Relaxed structures: R-3c LaCuO3(11-20) on Ama2 Sr2GeSe4(100)

2 cells of LaCuO3(11-20) on 2 of Sr2GeSe4(100), with [2-201] along [001]; the film is strained by −1.7% and −3.7% in the plane and +2.7% along its normal. The learned potential PET-MAD placed the film on the substrate, for up to three pairs of terminations. DFT then relaxed up to 6 Å on each side of the interface, with the rest of the substrate held and the rest of the film rigid, and the same atoms of each slab alone.

The interface (20 Cu, 8 Ge, 20 La, 60 O, 32 Se and 16 Sr atoms), relaxed in r2SCAN+rVV10:
156
Lattice="4.2842 6.0814 0 -8.6325 6.0814 0 0 0 48" pbc="T T F"
Sr -8.513 6.021 6.856
Se 1.458 6.851 7.094
Se -5.486 6.53 7.171
Se -2.142 7.583 8.649
Se -2.486 4.255 8.874
Ge -4.462 7.771 8.909
Ge -2.149 1.953 9.024
Se -4.857 10.132 8.988
Se 0.225 1.731 9.101
Sr 0.637 4.69 9.158
Sr -5.51 4.27 9.383
Se -5.17 6.9 10.998
Se 1.234 7.047 10.998
Sr -2.142 6.195 11.469
Sr -4.351 12.145 11.547
Se -0.351 3.495 12.173
Se -2.526 9.577 12.173
Sr -2.434 2.212 14.121
Ge -6.107 4.638 14.121
Ge 0.352 4.638 14.121
Se -3.778 5.083 14.121
Se 2.68 5.083 14.121
Se -7.174 6.765 14.121
Se -0.715 6.765 14.121
Sr -4.608 8.293 14.121
Se -0.351 3.495 16.069
Se -2.526 9.577 16.069
Sr 0.001 0.002 16.695
Sr -2.173 6.083 16.695
Se -5.223 6.927 17.32
Se 1.236 6.927 17.32
Se 0.153 1.604 19.268
Ge -2.209 1.893 19.268
Se -2.574 4.235 19.268
Sr -5.73 4.534 19.268
Sr 0.728 4.534 19.268
Se -2.021 7.685 19.268
Ge -4.383 7.974 19.268
Se -4.748 10.316 19.268
Se -5.223 6.927 21.217
Se 1.236 6.927 21.217
Sr -2.048 6.146 21.893
Sr 0.022 0.422 22.083
Se -2.823 9.757 22.248
Se 0.127 3.607 22.524
Sr -5.482 8.925 23.432
Se -3.725 4.193 23.715
Ge -6.008 4.482 24.14
Ge 0.527 4.975 24.446
Se 2.83 5.484 24.706
Se -0.854 6.821 24.69
Se -6.637 6.597 24.907
Sr -2.493 2.071 25.655
Se -2.803 9.196 25.836
Sr -3.517 5.91 26.201
Se 0.068 3.568 26.392
O -1.565 4.175 26.913
O -2.694 10.049 27.418
O -4.763 7.224 27.766
O 1.468 7.21 27.751
O -4.221 4.49 28.128
O -0.102 1.573 28.366
Cu 0.9 3.128 28.716
Cu 2.948 6.266 28.695
Cu -1.247 9.26 28.687
La -6.664 6.221 28.899
Cu -3.553 6.198 28.922
O 1.959 4.665 28.981
La -0.19 6.2 29.048
O -2.305 7.69 29.011
La -4.524 9.209 29.042
La -2.335 3.098 29.149
O -4.46 11.624 29.946
O -0.154 8.563 30.102
O -2.501 5.338 30.197
O -6.744 8.335 30.167
O -0.299 3.818 30.289
O -2.265 10.215 30.311
O -4.681 6.757 30.445
O 2.059 7.045 30.501
O -0.212 6.194 31.4
O -4.477 9.217 31.381
La 1.928 4.68 31.626
Cu -1.294 4.687 31.698
Cu -5.617 7.718 31.721
La -2.388 7.708 31.657
Cu 0.835 7.715 31.733
Cu -3.481 10.778 31.656
La -0.182 1.635 31.751
La -4.564 4.671 31.777
O -2.41 3.188 31.941
O -6.777 6.239 31.998
O -0.412 8.322 32.993
O -4.732 11.36 32.952
O -0.066 4.025 33.075
O -2.217 5.598 33.092
O -4.4 7.082 33.106
O -6.526 8.663 33.075
O 1.794 6.838 33.213
O -2.498 9.871 33.171
O -0.194 1.627 34.179
O -4.511 4.668 34.179
Cu 0.876 3.148 34.503
La -2.352 3.152 34.48
La -6.668 6.192 34.48
Cu -3.44 6.189 34.503
La -0.21 6.191 34.529
Cu 3.018 6.189 34.504
La -4.526 9.232 34.529
Cu -1.298 9.229 34.504
O 1.951 4.666 34.83
O -2.365 7.707 34.83
O -0.384 3.794 35.822
O -4.701 6.834 35.822
O -0.033 8.584 35.82
O -4.349 11.625 35.82
O 2.104 7.079 35.911
O -2.213 10.119 35.911
O -2.568 5.278 36.013
O -6.884 8.319 36.013
O -0.274 6.221 36.967
O -4.59 9.262 36.967
Cu -1.315 4.676 37.293
La 1.954 4.652 37.289
Cu -5.631 7.716 37.293
La -2.363 7.693 37.289
Cu 0.839 7.707 37.276
Cu -3.477 10.748 37.276
La -0.211 1.618 37.37
La -4.527 4.658 37.37
O -2.368 3.14 37.618
O -6.684 6.181 37.618
O -0.055 4.013 38.482
O 1.817 6.769 38.54
O -4.372 7.054 38.482
O -2.499 9.81 38.54
O -0.367 8.322 38.836
O -4.683 11.363 38.836
O -2.23 5.572 38.906
O -6.546 8.613 38.906
O -0.106 1.555 39.907
O -4.423 4.596 39.907
La -2.294 3.096 40.067
La -6.61 6.137 40.067
Cu 0.858 3.204 40.156
La -0.134 6.129 40.188
Cu -3.458 6.245 40.156
Cu 2.941 6.181 40.15
La -4.45 9.17 40.188
Cu -1.376 9.221 40.15
O 2.122 4.537 40.595
O -2.194 7.578 40.595
O -0.507 4.034 41.145
O -4.823 7.074 41.145
O 1.714 7.181 41.169
O -2.603 10.222 41.169

The strained slab of R-3c LaCuO3(11-20) alone (20 Cu, 20 La and 60 O atoms), relaxed in r2SCAN+rVV10:
100
Lattice="4.2842 6.0814 0 -8.6325 6.0814 0 0 0 26.88" pbc="T T F"
O -0.419 4.133 6.747
O -4.735 7.173 6.747
O 1.64 7.066 6.762
O -2.676 10.107 6.762
O -0.022 1.494 7.266
O -4.338 4.535 7.265
La -2.302 3.102 7.712
La -6.619 6.143 7.712
Cu 2.983 6.268 7.748
Cu -1.333 9.309 7.748
Cu 0.774 3.141 7.75
Cu -3.543 6.181 7.75
La -0.171 6.147 7.854
La -4.487 9.188 7.854
O 2.008 4.612 8.008
O -2.308 7.652 8.007
O -2.504 5.287 9.023
O -6.82 8.328 9.024
O -0.127 8.618 8.989
O -4.444 11.659 8.989
O -0.337 3.722 9.401
O -4.653 6.763 9.401
O 2.069 7.087 9.437
O -2.247 10.128 9.437
O -0.189 6.157 10.301
O -4.505 9.197 10.301
La 1.923 4.662 10.546
La -2.393 7.702 10.546
Cu -1.308 4.667 10.645
Cu -5.625 7.708 10.645
Cu 0.829 7.716 10.643
Cu -3.487 10.757 10.643
La -0.193 1.611 10.652
La -4.509 4.652 10.652
O -2.438 3.19 10.974
O -6.754 6.231 10.974
O -0.423 8.289 11.928
O -4.739 11.33 11.928
O -2.214 5.615 12.007
O -6.53 8.655 12.007
O -0.084 4.034 12.072
O 1.796 6.825 12.148
O -4.4 7.075 12.072
O -2.52 9.865 12.148
O -0.196 1.615 13.114
O -4.513 4.656 13.114
La -2.354 3.14 13.415
Cu 0.874 3.136 13.438
La -6.67 6.18 13.415
Cu -3.442 6.177 13.438
Cu 3.016 6.177 13.438
Cu -1.3 9.217 13.438
La -0.212 6.18 13.463
La -4.528 9.22 13.463
O 1.949 4.654 13.765
O -2.367 7.695 13.765
O -0.386 3.782 14.757
O -4.702 6.822 14.757
O 2.102 7.067 14.846
O -0.035 8.572 14.755
O -2.215 10.107 14.846
O -4.351 11.613 14.755
O -2.57 5.266 14.948
O -6.886 8.307 14.948
O -0.276 6.209 15.902
O -4.592 9.25 15.902
La 1.952 4.64 16.224
Cu -1.317 4.664 16.228
Cu -5.633 7.705 16.228
La -2.365 7.681 16.224
Cu 0.837 7.695 16.211
Cu -3.479 10.736 16.211
La -0.213 1.606 16.304
La -4.529 4.646 16.304
O -2.37 3.128 16.552
O -6.686 6.169 16.552
O -0.057 4.001 17.416
O -4.374 7.042 17.416
O 1.815 6.758 17.475
O -2.501 9.798 17.475
O -2.232 5.56 17.84
O -0.369 8.31 17.771
O -6.548 8.601 17.84
O -4.685 11.351 17.771
O -0.108 1.543 18.842
O -4.425 4.584 18.842
La -2.296 3.084 19.001
La -6.612 6.125 19.001
Cu 0.856 3.192 19.091
La -0.136 6.117 19.122
Cu -3.46 6.233 19.091
Cu 2.939 6.169 19.085
La -4.452 9.158 19.122
Cu -1.377 9.209 19.085
O 2.12 4.525 19.53
O -2.196 7.566 19.53
O -0.508 4.022 20.079
O -4.825 7.062 20.079
O 1.712 7.17 20.104
O -2.605 10.21 20.104

The interface (20 Cu, 8 Ge, 20 La, 60 O, 32 Se and 16 Sr atoms), relaxed in r2SCAN+rVV10:
156
Lattice="4.2842 6.0814 0 -8.6325 6.0814 0 0 0 50.4" pbc="T T F"
Sr -8.513 6.021 7.692
Se 1.458 6.851 7.93
Se -5.486 6.53 8.008
Se -2.142 7.583 9.485
Se -2.486 4.255 9.71
Ge -4.462 7.771 9.745
Se -4.857 10.132 9.824
Se 0.225 1.731 9.937
Ge -2.149 1.953 9.86
Sr 0.637 4.69 9.994
Sr -5.51 4.27 10.219
Se -5.17 6.9 11.834
Se 1.234 7.047 11.834
Sr -2.142 6.195 12.305
Sr -4.351 12.145 12.383
Se -0.351 3.495 13.009
Se -2.526 9.577 13.009
Sr -2.434 2.212 14.957
Ge -6.107 4.638 14.957
Ge 0.352 4.638 14.957
Se -3.778 5.083 14.957
Se 2.68 5.083 14.957
Se -7.174 6.765 14.957
Se -0.715 6.765 14.957
Sr -4.608 8.293 14.957
Se -0.351 3.495 16.906
Se -2.526 9.577 16.906
Sr 0.001 0.002 17.531
Sr -2.173 6.083 17.531
Se -5.223 6.927 18.156
Se 1.236 6.927 18.156
Se 0.153 1.604 20.105
Ge -2.209 1.893 20.105
Se -2.574 4.235 20.105
Sr -5.73 4.534 20.105
Sr 0.728 4.534 20.105
Se -2.021 7.685 20.105
Ge -4.383 7.974 20.105
Se -4.748 10.316 20.105
Se -5.223 6.927 22.053
Se 1.236 6.927 22.053
Sr -2.194 6.063 22.668
Sr -8.513 6.161 22.773
Se -0.2 3.553 23.184
Se -2.564 9.605 23.247
Sr -4.886 8.384 24.94
Sr -2.221 2.201 25.079
Ge 0.431 4.768 25.148
Se -0.599 6.927 25.063
Se -3.827 4.949 25.201
Ge -6.163 4.504 25.302
Se 2.738 5.213 25.32
Se -7.193 6.573 25.663
Se -0.278 3.538 27.026
Se -2.674 9.122 27.028
Sr -2.065 6.059 27.512
O -0.335 6.393 29.233
O -0.972 2.032 29.348
O -5.219 5.166 29.29
O -4.625 9.394 29.291
O -2.773 5.775 29.805
O 1.537 2.674 29.936
Cu 0.394 1.234 30.323
Cu 2.693 4.111 30.316
La -0.543 4.161 30.319
Cu -3.905 4.338 30.302
Cu -1.617 7.183 30.353
La -4.969 7.275 30.355
La -2.767 10.293 30.387
La 1.516 7.258 30.472
O 3.69 5.719 30.593
O -0.621 8.802 30.604
O -2.611 3.611 31.463
O 1.422 4.854 31.514
O -6.967 6.596 31.512
O -2.902 7.88 31.526
O -0.765 6.406 32.047
O -5.09 9.436 32.049
O -0.443 2.032 32.064
O -4.736 5.082 32.056
O 1.533 7.27 32.899
O -2.767 10.29 32.867
La 3.704 5.727 33.117
La -0.627 8.793 33.132
Cu -1.684 2.707 33.238
Cu -5.999 5.739 33.231
Cu 0.477 5.735 33.236
Cu -3.837 8.772 33.228
La 1.551 2.696 33.262
La -2.754 5.74 33.26
O -0.6 4.216 33.542
O -4.929 7.262 33.54
O -2.948 3.356 34.469
O 1.74 5.087 34.475
O -7.266 6.382 34.474
O -2.578 8.129 34.48
O -0.773 1.841 34.797
O -5.092 4.88 34.791
O -0.432 6.595 34.788
O -4.745 9.641 34.782
O 1.556 2.696 35.713
O -2.76 5.737 35.713
Cu 0.485 1.176 36.037
Cu -3.832 4.217 36.037
La -0.601 4.221 36.014
Cu 2.627 4.217 36.037
La -4.917 7.261 36.014
Cu -1.689 7.258 36.037
La 1.541 7.26 36.062
La -2.775 10.301 36.062
O 3.702 5.735 36.364
O -0.615 8.776 36.364
O -2.566 3.571 37.354
O 1.366 4.862 37.356
O -6.883 6.612 37.354
O -2.95 7.903 37.356
O -0.401 2.058 37.577
O -4.717 5.098 37.577
O -0.801 6.375 37.575
O -5.117 9.415 37.575
O 1.543 7.256 38.515
O -2.773 10.297 38.515
Cu -1.662 2.685 38.841
Cu -5.978 5.726 38.841
Cu 0.457 5.748 38.843
La 3.698 5.739 38.826
Cu -3.859 8.789 38.843
La -0.618 8.78 38.826
La 1.556 2.698 38.928
La -2.76 5.739 38.928
O -0.598 4.214 39.178
O -4.914 7.255 39.178
O -2.918 3.353 40.013
O 1.716 5.084 40.016
O -7.234 6.394 40.013
O -2.6 8.124 40.016
O -0.733 1.784 40.544
O -5.049 4.825 40.544
O -0.471 6.649 40.539
O -4.787 9.69 40.539
O 1.562 2.693 41.451
O -2.754 5.733 41.451
La -0.603 4.215 41.615
La -4.919 7.256 41.615
Cu 0.563 1.07 41.721
Cu -3.753 4.11 41.721
Cu 2.55 4.321 41.718
Cu -1.767 7.362 41.718
La 1.54 7.256 41.799
La -2.777 10.297 41.799
O 3.702 5.733 42.179
O -0.615 8.774 42.179
O -2.395 3.309 42.728
O 1.191 5.121 42.727
O -6.711 6.35 42.728
O -3.125 8.161 42.727

The strained slab of R-3c LaCuO3(11-20) alone (20 Cu, 20 La and 60 O atoms), relaxed in r2SCAN+rVV10:
100
Lattice="4.2842 6.0814 0 -8.6325 6.0814 0 0 0 26.88" pbc="T T F"
O -0.926 2.063 6.727
O -5.242 5.104 6.727
O -0.269 6.372 6.727
O -4.586 9.413 6.727
O 1.561 2.697 7.23
O -2.755 5.737 7.23
La -0.598 4.217 7.633
La -4.914 7.258 7.633
Cu 0.418 1.283 7.725
Cu 2.704 4.111 7.726
Cu -3.899 4.324 7.725
Cu -1.612 7.151 7.726
La 1.544 7.258 7.858
La -2.772 10.299 7.858
O 3.703 5.737 8.016
O -0.614 8.778 8.016
O -2.603 3.613 8.891
O 1.408 4.822 8.891
O -6.919 6.653 8.892
O -2.908 7.863 8.891
O -0.43 2.024 9.466
O -4.746 5.065 9.466
O -0.766 6.411 9.465
O -5.082 9.451 9.465
O 1.544 7.259 10.298
O -2.772 10.299 10.298
La 3.703 5.738 10.534
La -0.614 8.779 10.534
Cu -1.675 2.707 10.633
La 1.56 2.697 10.644
Cu -5.991 5.748 10.633
La -2.756 5.738 10.644
Cu 0.48 5.729 10.632
Cu -3.837 8.769 10.632
O -0.598 4.218 10.952
O -4.914 7.259 10.952
O -2.942 3.351 11.873
O 1.746 5.086 11.873
O -7.258 6.392 11.873
O -2.57 8.126 11.873
O -0.772 1.841 12.19
O -5.089 4.882 12.19
O -0.424 6.594 12.189
O -4.741 9.635 12.189
O 1.56 2.697 13.107
O -2.756 5.737 13.107
Cu 0.488 1.177 13.431
Cu -3.828 4.217 13.431
La -0.598 4.221 13.408
Cu 2.63 4.217 13.431
La -4.914 7.262 13.408
Cu -1.686 7.258 13.431
La 1.544 7.261 13.456
La -2.772 10.301 13.456
O 3.705 5.735 13.758
O -0.611 8.776 13.758
O -2.563 3.572 14.748
O 1.37 4.863 14.749
O -6.879 6.612 14.748
O -2.946 7.903 14.749
O -0.397 2.058 14.971
O -4.714 5.098 14.971
O -0.798 6.375 14.969
O -5.114 9.415 14.969
O 1.547 7.257 15.908
O -2.769 10.297 15.908
Cu -1.659 2.686 16.235
Cu -5.975 5.726 16.235
Cu 0.46 5.748 16.237
La 3.701 5.739 16.22
Cu -3.856 8.789 16.237
La -0.615 8.78 16.22
La 1.56 2.698 16.322
La -2.756 5.739 16.322
O -0.595 4.215 16.572
O -4.911 7.255 16.572
O -2.914 3.354 17.406
O 1.719 5.084 17.41
O -7.23 6.394 17.406
O -2.597 8.125 17.41
O -0.73 1.784 17.938
O -5.046 4.825 17.938
O -0.468 6.65 17.933
O -4.784 9.69 17.933
O 1.566 2.693 18.845
O -2.75 5.734 18.845
La -0.6 4.215 19.009
La -4.916 7.256 19.009
Cu 0.566 1.07 19.114
Cu -3.75 4.111 19.114
Cu 2.553 4.321 19.111
Cu -1.763 7.362 19.111
La 1.543 7.256 19.193
La -2.773 10.297 19.193
O 3.705 5.733 19.573
O -0.611 8.774 19.573
O -2.392 3.309 20.122
O 1.194 5.121 20.121
O -6.708 6.35 20.122
O -3.122 8.162 20.121
